Relaxed structures: I41/amd Sn(100) on I4/mmm TiAl3(001)

7 cells of Sn(100) on 9 of TiAl3(001), with [013] along [100]; the film is strained by +2.8% and −2.1% in the plane and −0.2% along its normal. The learned potential PET-MAD placed the film on the substrate, for up to three pairs of terminations. DFT then relaxed up to 6 Å on each side of the interface, with the rest of the substrate held and the rest of the film rigid, and the same atoms of each slab alone.

The interface (Al81Sn56Ti27), relaxed in r2SCAN+rVV10:
164
Lattice="-11.4469 0 0 -3.8156 -11.4469 0 0 0 34.56" pbc="T T F"
Al -13.357 -11.445 6.555
Al -9.541 -11.445 6.555
Al -5.726 -11.445 6.555
Al -11.447 -9.539 6.555
Al -7.631 -9.539 6.555
Al -3.816 -9.539 6.555
Al -13.357 -7.629 6.555
Al -9.541 -7.629 6.555
Al -5.726 -7.629 6.555
Al -11.447 -5.723 6.555
Al -7.631 -5.723 6.555
Al -3.816 -5.723 6.555
Al -9.541 -3.814 6.555
Al -5.726 -3.814 6.555
Al -1.91 -3.814 6.555
Al -11.447 -1.907 6.555
Al -7.631 -1.907 6.555
Al -3.816 -1.907 6.555
Ti -11.446 -7.633 8.595
Ti -7.63 -7.633 8.595
Ti -3.815 -7.633 8.595
Ti -11.446 -3.817 8.595
Ti -7.63 -3.817 8.595
Ti -3.815 -3.817 8.595
Ti -11.446 -0.001 8.595
Ti -7.63 -0.001 8.595
Ti -3.815 -0.001 8.595
Al -13.355 -9.539 8.654
Al -9.54 -9.539 8.654
Al -5.724 -9.539 8.654
Al -9.54 -5.724 8.654
Al -5.724 -5.724 8.654
Al -1.908 -5.724 8.654
Al -9.54 -1.908 8.654
Al -5.724 -1.908 8.654
Al -1.908 -1.908 8.654
Al -11.447 -9.54 10.741
Al -7.631 -9.54 10.741
Al -3.816 -9.54 10.741
Al -13.355 -7.631 10.74
Al -9.54 -7.631 10.74
Al -5.724 -7.631 10.74
Al -11.447 -5.724 10.741
Al -7.632 -5.724 10.741
Al -3.816 -5.724 10.741
Al -9.54 -3.815 10.74
Al -5.724 -3.815 10.74
Al -1.908 -3.815 10.74
Al -11.447 -1.909 10.741
Al -7.631 -1.909 10.741
Al -3.816 -1.909 10.741
Al -9.54 0 10.74
Al -5.724 0 10.74
Al -1.908 0 10.74
Al -3.815 -3.819 12.843
Al -15.256 -11.444 12.854
Al -11.447 -11.438 12.867
Al -7.632 -11.441 12.852
Ti -13.351 -9.536 12.884
Ti -9.538 -9.533 12.889
Ti -5.721 -9.536 12.876
Al -11.443 -7.636 12.881
Al -7.632 -7.633 12.868
Al -3.812 -7.631 12.857
Ti -13.348 -5.732 12.874
Ti -9.537 -5.733 12.886
Ti -5.729 -5.726 12.871
Al -11.44 -3.825 12.856
Al -7.635 -3.816 12.858
Ti -9.537 -1.906 12.875
Ti -5.727 -1.903 12.868
Ti -1.901 -1.909 12.866
Al -3.821 -1.898 14.944
Al -13.353 -11.443 14.996
Al -9.533 -11.425 14.981
Al -11.449 -9.534 15.033
Al -7.628 -9.528 14.994
Al -3.801 -9.547 14.977
Al -13.359 -7.641 15.016
Al -9.532 -7.627 15.021
Al -5.721 -7.625 14.991
Al -11.444 -5.734 15.014
Al -7.634 -5.716 14.995
Al -3.81 -5.732 14.961
Al -9.535 -3.824 14.991
Al -5.72 -3.801 14.958
Al -1.908 -3.846 14.951
Al -11.441 -1.918 14.968
Al -7.626 -1.897 14.992
Al -1.908 0.001 14.966
Al -5.684 -9.542 16.94
Al -5.716 -5.684 16.93
Al -1.933 -1.955 16.865
Al -9.504 -9.536 17.029
Al -9.515 -5.691 17.023
Al -1.943 -5.732 17.012
Al -9.546 -1.915 16.952
Al -5.678 -1.87 16.961
Al -13.406 -9.585 17.051
Ti -3.842 -7.615 17.147
Ti -3.83 -3.816 17.09
Ti -11.424 -11.436 17.183
Ti -7.572 -11.43 17.17
Ti -7.577 -7.608 17.248
Ti -11.479 -3.84 17.169
Ti -7.581 -3.757 17.163
Ti -0.064 -0.08 17.196
Ti -11.459 -7.64 17.28
Sn -7.06 -9.485 19.438
Sn -13.677 -7.439 19.448
Sn -5.412 -6.955 19.42
Sn -2.347 -3.963 19.404
Sn -5.426 -3.545 19.386
Sn -11.022 -2.114 19.435
Sn -8.02 -1.846 19.389
Sn -5.484 -0.213 19.41
Sn -11.721 -9.762 19.464
Sn -9.45 -7.816 19.476
Sn -11.293 -5.531 19.458
Sn -8.012 -5.209 19.526
Sn -2.317 -0.943 19.456
Sn -3.51 -10.256 19.642
Sn -5.44 -9.635 22.097
Sn -9.287 -10.948 22.303
Sn -8.379 -8.066 22.314
Sn -3.129 -7.514 22.317
Sn -11.06 -6.311 22.33
Sn -6.011 -6.086 22.259
Sn -2.246 -4.622 22.306
Sn -4.959 -3.205 22.296
Sn -7.672 -1.602 22.318
Sn -14.048 -11.298 22.425
Sn -11.916 -9.202 22.36
Sn -8.791 -4.358 22.381
Sn -11.44 -2.571 22.351
Sn -2.802 -0.998 22.395
Sn -8.345 -11.392 25.249
Sn -3.636 -10.8 25.249
Sn -11.07 -9.756 25.249
Sn -6.361 -9.165 25.249
Sn -13.796 -8.121 25.249
Sn -9.087 -7.53 25.249
Sn -5.074 -6.486 25.249
Sn -11.812 -5.894 25.249
Sn -7.8 -4.851 25.249
Sn -3.091 -4.259 25.249
Sn -10.525 -3.215 25.249
Sn -5.816 -2.624 25.249
Sn -1.804 -1.58 25.249
Sn -8.542 -0.989 25.249
Sn -9.533 -10.693 27.977
Sn -5.217 -9.849 27.986
Sn -12.258 -9.058 27.977
Sn -7.943 -8.213 27.986
Sn -3.537 -7.423 27.977
Sn -10.668 -6.578 27.986
Sn -6.262 -5.787 27.977
Sn -1.947 -4.943 27.986
Sn -8.988 -4.152 27.977
Sn -4.672 -3.308 27.986
Sn -11.713 -2.517 27.977
Sn -7.398 -1.672 27.986
Sn -2.992 -0.881 27.977
Sn -10.123 -0.037 27.986

The strained slab of I41/amd Sn(100) alone (Sn56), relaxed in r2SCAN+rVV10:
56
Lattice="-11.4469 0 0 -3.8156 -11.4469 0 0 0 21.6" pbc="T T F"
Sn -3.8 -10.685 6.633
Sn -10.879 -9.877 6.637
Sn -6.524 -9.05 6.642
Sn -13.607 -8.241 6.641
Sn -9.255 -7.412 6.642
Sn -4.886 -6.605 6.634
Sn -11.979 -5.777 6.634
Sn -7.608 -4.972 6.634
Sn -3.255 -4.144 6.638
Sn -10.335 -3.336 6.641
Sn -5.983 -2.507 6.641
Sn -1.616 -1.699 6.64
Sn -8.708 -0.872 6.635
Sn -4.341 -0.064 6.633
Sn -14.039 -11.406 9.354
Sn -9.377 -10.776 9.351
Sn -5.315 -9.773 9.36
Sn -12.102 -9.141 9.354
Sn -8.041 -8.137 9.36
Sn -3.383 -7.504 9.355
Sn -10.769 -6.5 9.357
Sn -6.107 -5.87 9.351
Sn -2.046 -4.865 9.357
Sn -8.831 -4.236 9.352
Sn -4.772 -3.23 9.359
Sn -11.559 -2.599 9.356
Sn -7.499 -1.594 9.358
Sn -2.838 -0.963 9.354
Sn -8.332 -11.393 12.26
Sn -3.623 -10.802 12.261
Sn -11.058 -9.758 12.26
Sn -6.349 -9.166 12.261
Sn -13.783 -8.122 12.26
Sn -9.074 -7.531 12.261
Sn -5.062 -6.487 12.26
Sn -11.8 -5.896 12.261
Sn -7.787 -4.852 12.26
Sn -3.078 -4.26 12.261
Sn -10.513 -3.216 12.26
Sn -5.804 -2.625 12.261
Sn -1.791 -1.581 12.26
Sn -8.529 -0.99 12.261
Sn -9.52 -10.694 14.989
Sn -5.205 -9.85 14.997
Sn -12.246 -9.059 14.989
Sn -7.93 -8.215 14.997
Sn -3.524 -7.424 14.989
Sn -10.656 -6.579 14.997
Sn -6.25 -5.788 14.989
Sn -1.934 -4.944 14.997
Sn -8.975 -4.153 14.989
Sn -4.66 -3.309 14.997
Sn -11.701 -2.518 14.989
Sn -7.385 -1.674 14.997
Sn -2.979 -0.883 14.989
Sn -10.111 -0.038 14.997

The interface (Al81Sn56Ti27), relaxed in r2SCAN+rVV10:
164
Lattice="-11.4469 0 0 -3.8156 -11.4469 0 0 0 35.84" pbc="T T F"
Al -11.449 -7.636 7.025
Al -7.633 -7.636 7.025
Al -3.818 -7.636 7.025
Al -11.449 -3.82 7.025
Al -7.633 -3.82 7.025
Al -3.818 -3.82 7.025
Al -7.633 -0.005 7.025
Al -3.818 -0.005 7.025
Al -0.002 -0.005 7.025
Ti -13.357 -9.545 7.13
Ti -9.541 -9.545 7.13
Ti -5.726 -9.545 7.13
Ti -9.541 -5.729 7.13
Ti -5.726 -5.729 7.13
Ti -1.91 -5.729 7.13
Ti -9.541 -1.913 7.13
Ti -5.726 -1.913 7.13
Ti -1.91 -1.913 7.13
Al -11.448 -9.538 9.175
Al -7.633 -9.538 9.175
Al -3.817 -9.538 9.175
Al -13.358 -7.633 9.175
Al -9.543 -7.633 9.175
Al -5.727 -7.633 9.175
Al -11.448 -5.723 9.175
Al -7.633 -5.723 9.175
Al -3.817 -5.723 9.175
Al -9.543 -3.817 9.175
Al -5.727 -3.817 9.175
Al -1.911 -3.817 9.175
Al -11.448 -1.907 9.175
Al -7.633 -1.907 9.175
Al -3.817 -1.907 9.175
Al -9.543 -0.002 9.175
Al -5.727 -0.002 9.175
Al -1.912 -0.002 9.175
Al -13.356 -9.539 11.313
Al -9.54 -9.539 11.313
Al -5.725 -9.539 11.313
Al -9.54 -5.723 11.313
Al -5.725 -5.723 11.313
Al -1.909 -5.723 11.313
Al -9.54 -1.908 11.313
Al -5.725 -1.908 11.313
Al -1.909 -1.908 11.313
Ti -11.447 -7.631 11.377
Ti -7.632 -7.631 11.377
Ti -3.816 -7.631 11.377
Ti -11.447 -3.816 11.377
Ti -7.632 -3.816 11.377
Ti -3.816 -3.816 11.377
Ti -7.632 0 11.377
Ti -3.816 0 11.377
Ti 0 0 11.377
Al -11.451 -9.544 13.487
Al -7.63 -9.539 13.492
Al -3.814 -9.541 13.489
Al -13.354 -7.63 13.483
Al -9.542 -7.633 13.488
Al -5.723 -7.629 13.485
Al -11.449 -5.723 13.489
Al -7.631 -5.723 13.494
Al -3.814 -5.716 13.487
Al -9.537 -3.819 13.493
Al -5.725 -3.812 13.495
Al -1.911 -3.812 13.489
Al -11.445 -1.91 13.492
Al -7.633 -1.911 13.494
Al -3.816 -1.905 13.49
Al -9.535 -0.004 13.487
Al -5.724 -0.001 13.495
Al -1.91 0 13.489
Al -11.455 -7.638 15.547
Al -3.808 -7.621 15.538
Al -11.444 -0.003 15.544
Al -7.628 -11.443 15.573
Ti -13.366 -9.547 15.648
Al -7.629 -7.632 15.563
Ti -13.349 -5.712 15.648
Al -11.447 -3.821 15.553
Al -7.632 -3.82 15.585
Al -3.811 -3.804 15.572
Al -7.64 -0.007 15.574
Ti -9.542 -9.549 15.652
Ti -5.706 -9.531 15.658
Ti -9.549 -5.733 15.661
Ti -5.722 -5.708 15.661
Ti -9.544 -1.919 15.663
Ti -5.727 -1.904 15.659
Ti -1.897 -1.908 15.653
Al -9.559 -11.436 17.624
Al -11.466 -9.522 17.605
Al -7.633 -9.535 17.623
Al -3.804 -9.535 17.617
Al -13.351 -7.621 17.643
Al -9.531 -7.644 17.608
Al -5.724 -7.631 17.615
Al -11.458 -5.735 17.627
Al -7.615 -5.747 17.649
Al -3.804 -5.731 17.602
Al -5.707 -3.805 17.641
Al -11.444 -1.906 17.612
Al -5.758 -11.441 17.655
Al -9.504 -3.843 17.671
Al -1.928 -3.803 17.671
Al -7.632 -1.919 17.678
Al -3.819 -1.877 17.651
Al -9.52 -0.006 17.668
Sn -11.29 -3.616 19.964
Sn -0.197 -0.005 19.956
Sn -3.083 -8.517 20.21
Sn -3.544 -4.831 20.215
Sn -11.78 -10.107 20.296
Sn -6.912 -9.808 20.331
Sn -9.524 -8.009 20.345
Sn -5.798 -6.98 20.321
Sn -12.254 -6.493 20.276
Sn -8.442 -5.154 20.302
Sn -6.164 -3.223 20.33
Sn -2.673 -1.956 20.268
Sn -8.833 -1.519 20.27
Sn -5.37 -0.344 20.33
Sn -5.924 -10.271 23.121
Sn -12.634 -9.649 23.131
Sn -8.643 -8.608 23.14
Sn -3.94 -8.029 23.133
Sn -6.671 -6.37 23.134
Sn -2.689 -5.316 23.102
Sn -9.375 -4.714 23.136
Sn -12.066 -3.131 23.083
Sn -10.859 -0.407 23.094
Sn -9.915 -11.286 23.184
Sn -11.374 -6.938 23.166
Sn -5.391 -3.698 23.189
Sn -8.127 -2.034 23.167
Sn -3.366 -1.504 23.166
Sn -4.211 -11.286 25.995
Sn -11.645 -10.242 25.995
Sn -6.936 -9.65 25.995
Sn -2.924 -8.607 25.995
Sn -9.662 -8.015 25.995
Sn -5.649 -6.971 25.995
Sn -12.387 -6.38 25.995
Sn -8.375 -5.336 25.995
Sn -3.666 -4.745 25.995
Sn -11.1 -3.701 25.995
Sn -6.391 -3.109 25.995
Sn -2.379 -2.065 25.995
Sn -9.117 -1.474 25.995
Sn -5.104 -0.43 25.995
Sn -10.108 -11.178 28.723
Sn -5.792 -10.334 28.732
Sn -12.833 -9.543 28.723
Sn -8.518 -8.699 28.732
Sn -4.112 -7.908 28.723
Sn -11.243 -7.064 28.732
Sn -6.837 -6.273 28.723
Sn -2.522 -5.428 28.732
Sn -9.563 -4.637 28.723
Sn -5.247 -3.793 28.732
Sn -12.288 -3.002 28.723
Sn -7.973 -2.158 28.732
Sn -3.567 -1.367 28.723
Sn -10.698 -0.522 28.732
